Relaxed structures from a DFT study of the gas-phase reaction SiCl3(CH2CH2CH3) + B(OH)(OSiH3)2 → SiCl2(CH2CH2CH3)(OB(OSiH3)2) + HCl; second reactant: a molecular model of boron's hydroxyl, surface modeled: silica

They can include metastable forms and fragments. Learned potentials proposed many of the starting structures.

A free molecule (1 B, 3 C, 2 Cl, 13 H, 3 O and 3 Si atoms, singlet), relaxed in ωB97X-D3(BJ):
25
pbc="F F F"
C -0.952 0.828 2.532
H -0.009 0.363 2.863
H -0.758 1.307 1.56
H -1.207 1.624 3.249
C -2.075 -0.205 2.439
H -2.988 0.28 2.052
H -2.326 -0.566 3.45
C -1.739 -1.418 1.557
H -2.582 -2.128 1.544
H -0.875 -1.972 1.966
Si -1.334 -1.048 -0.206
Cl -2.695 0.255 -0.998
Cl -1.392 -2.773 -1.298
O 0.158 -0.395 -0.325
B 0.91 0.026 -1.4
O 0.434 -0.105 -2.666
Si 1.157 0.329 -4.095
H 2.43 -0.412 -4.269
H 0.208 -0.029 -5.174
H 1.419 1.789 -4.112
O 2.139 0.578 -1.165
Si 2.852 0.852 0.308
H 2.969 -0.415 1.071
H 2.056 1.833 1.087
H 4.199 1.402 0.029
